Relaxed structures: Pm-3m MgAu(110) on P-6m2 WC(10-11)

5 cells of MgAu(110) on 7 of WC(10-11), with [1-1-1] along [1-10-1]; the film is strained by +2.5% and +0.4% in the plane and −0.8% along its normal. The learned potential PET-MAD placed the film on the substrate, for up to three pairs of terminations. DFT then relaxed up to 6 Å on each side of the interface, with the rest of the substrate held and the rest of the film rigid, and the same atoms of each slab alone.

The interface (25 Au, 49 C, 25 Mg and 49 W atoms), relaxed in r2SCAN+rVV10:
148
Lattice="4.3574 3.7887 0 -7.2623 11.366 0 0 0 38.4" pbc="T T F"
C -0.003 2.945 7.684
C 2.902 2.945 7.684
C -1.455 6.734 7.684
C 1.45 6.734 7.684
C -5.812 10.522 7.684
C -2.908 10.522 7.684
C -0.003 10.522 7.684
W 1.454 1.397 7.971
W -2.903 5.185 7.971
W 0.002 5.185 7.971
W 2.907 5.185 7.971
W -4.355 8.974 7.971
W -1.45 8.974 7.971
W -2.903 12.763 7.971
C 0 0.858 9.527
C -1.453 4.646 9.527
C 1.452 4.646 9.527
C -2.905 8.435 9.527
C -0.001 8.435 9.527
C -4.358 12.224 9.527
C -1.453 12.224 9.527
W -0.001 3.023 9.819
W 2.904 3.023 9.819
W -1.453 6.812 9.819
W 1.452 6.812 9.819
W -5.81 10.601 9.819
W -2.906 10.601 9.819
W -0.001 10.601 9.819
C -1.454 2.513 11.423
C 1.451 2.513 11.423
C -2.906 6.301 11.423
C -0.001 6.301 11.423
C -4.359 10.09 11.423
C -1.454 10.09 11.423
C -2.906 13.879 11.423
W 0 0.902 11.726
W -1.452 4.69 11.726
W 1.452 4.69 11.726
W -2.905 8.479 11.726
W 0 8.479 11.726
W -4.357 12.268 11.726
W -1.452 12.268 11.726
C 0 4.182 13.305
C 2.905 4.182 13.305
C -4.357 7.971 13.305
C -1.452 7.971 13.305
C 1.452 7.971 13.305
C -5.81 11.759 13.305
C -2.905 11.759 13.305
W -1.452 2.566 13.619
W 1.452 2.566 13.619
W -2.905 6.355 13.619
W 0 6.355 13.619
W -4.357 10.143 13.619
W -1.452 10.143 13.619
W -2.905 13.932 13.619
C -0.006 2.059 15.207
C -1.447 5.85 15.188
C 1.453 5.848 15.203
C -5.813 9.64 15.182
C -2.903 9.639 15.177
C 0.006 9.639 15.18
C -4.363 13.427 15.194
W 0.002 4.231 15.508
W 2.898 4.235 15.507
W -4.356 8.027 15.483
W -1.447 8.027 15.486
W 1.46 8.023 15.497
W -5.819 11.815 15.496
W -2.909 11.815 15.486
C -1.45 3.738 17.101
C 1.437 3.734 17.109
C -2.898 7.532 17.055
C 0.013 7.532 17.072
C -4.362 11.308 17.063
C -1.45 11.317 17.071
C -2.924 15.095 17.085
W -0.017 2.099 17.43
W -1.442 5.911 17.377
W 1.448 5.905 17.422
W -5.813 9.677 17.364
W -2.901 9.695 17.36
W 0.011 9.703 17.364
W -4.368 13.458 17.394
C -2.9 5.447 18.893
C -4.355 9.19 18.86
C -1.449 9.214 18.871
C -2.9 12.938 18.889
C 1.434 1.564 18.985
C 2.869 5.412 19.017
C -0.021 5.453 18.966
W 1.454 3.753 19.237
W -1.457 3.851 19.236
W -2.88 7.596 19.179
W -0.018 7.638 19.193
W -4.354 11.337 19.195
W -1.418 11.38 19.22
W -2.918 15.078 19.215
Mg 2.39 5.606 21.395
Au -1.898 9.098 21.4
Au -5.185 9.832 21.407
Mg 1.274 1.248 21.483
Mg -1.05 6.277 21.494
Au 1.295 8.067 21.623
Au 3.298 3.057 21.652
Au 0.085 3.742 21.667
Mg -4.151 7.108 21.714
Mg -2.907 11.745 21.72
Au -0.418 1.474 23.794
Au 0.623 5.929 23.779
Mg -0.429 8.575 23.8
Mg -3.511 9.405 23.76
Mg -2.254 14.012 23.82
Mg 1.728 3.401 23.901
Mg -1.534 4.026 23.91
Au -2.552 6.608 23.875
Au -1.333 11.301 23.922
Au -4.502 12.197 23.868
Mg 1.125 1.06 26.139
Au 3.304 2.954 26.139
Au 0.109 3.712 26.139
Mg 2.287 5.606 26.139
Mg -0.908 6.364 26.139
Mg -4.104 7.121 26.139
Au 1.271 8.258 26.139
Au -1.925 9.016 26.139
Au -5.12 9.773 26.139
Mg -2.941 11.668 26.139
Au -0.477 1.435 28.411
Mg 1.705 3.332 28.412
Mg -1.49 4.09 28.412
Au 0.685 5.982 28.411
Au -2.511 6.739 28.411
Mg -0.328 8.636 28.412
Mg -3.523 9.394 28.412
Au -1.349 11.286 28.411
Au -4.544 12.043 28.411
Mg -2.361 13.941 28.412
Au 3.304 2.949 30.59
Au 0.109 3.707 30.59
Au 1.271 8.253 30.59
Au -1.925 9.011 30.59
Au -5.12 9.769 30.59
Mg 1.124 1.058 30.722
Mg 2.286 5.604 30.722
Mg -0.909 6.362 30.722
Mg -4.105 7.12 30.722
Mg -2.943 11.666 30.722

The strained slab of Pm-3m MgAu(110) alone (25 Au and 25 Mg atoms), relaxed in r2SCAN+rVV10:
50
Lattice="4.3574 3.7887 0 -7.2623 11.366 0 0 0 22.4" pbc="T T F"
Mg 1.119 1.077 6.616
Mg 2.281 5.624 6.616
Mg -0.915 6.381 6.616
Mg -4.11 7.139 6.616
Mg -2.948 11.686 6.616
Au 3.298 2.97 6.75
Au 0.103 3.727 6.75
Au 1.265 8.274 6.75
Au -1.93 9.031 6.75
Au -5.126 9.789 6.75
Au -0.481 1.455 8.926
Mg 1.699 3.35 8.928
Mg -1.496 4.108 8.928
Au 0.681 6.001 8.926
Au -2.514 6.759 8.926
Mg -0.335 8.655 8.928
Mg -3.53 9.412 8.928
Au -1.352 11.305 8.926
Au -4.547 12.063 8.926
Mg -2.368 13.959 8.928
Mg 1.119 1.076 11.201
Au 3.298 2.97 11.201
Au 0.102 3.728 11.201
Mg 2.281 5.622 11.201
Mg -0.914 6.38 11.201
Mg -4.11 7.138 11.201
Au 1.264 8.274 11.201
Au -1.931 9.032 11.201
Au -5.126 9.79 11.201
Mg -2.948 11.684 11.201
Au -0.483 1.451 13.472
Mg 1.699 3.349 13.473
Mg -1.496 4.106 13.473
Au 0.679 5.998 13.472
Au -2.517 6.756 13.472
Mg -0.334 8.653 13.473
Mg -3.529 9.41 13.473
Au -1.355 11.302 13.472
Au -4.55 12.06 13.472
Mg -2.367 13.957 13.473
Au 3.298 2.965 15.651
Au 0.103 3.723 15.651
Au 1.265 8.269 15.651
Au -1.931 9.027 15.651
Au -5.126 9.785 15.651
Mg 1.118 1.074 15.784
Mg 2.28 5.621 15.784
Mg -0.915 6.378 15.784
Mg -4.111 7.136 15.784
Mg -2.949 11.683 15.784
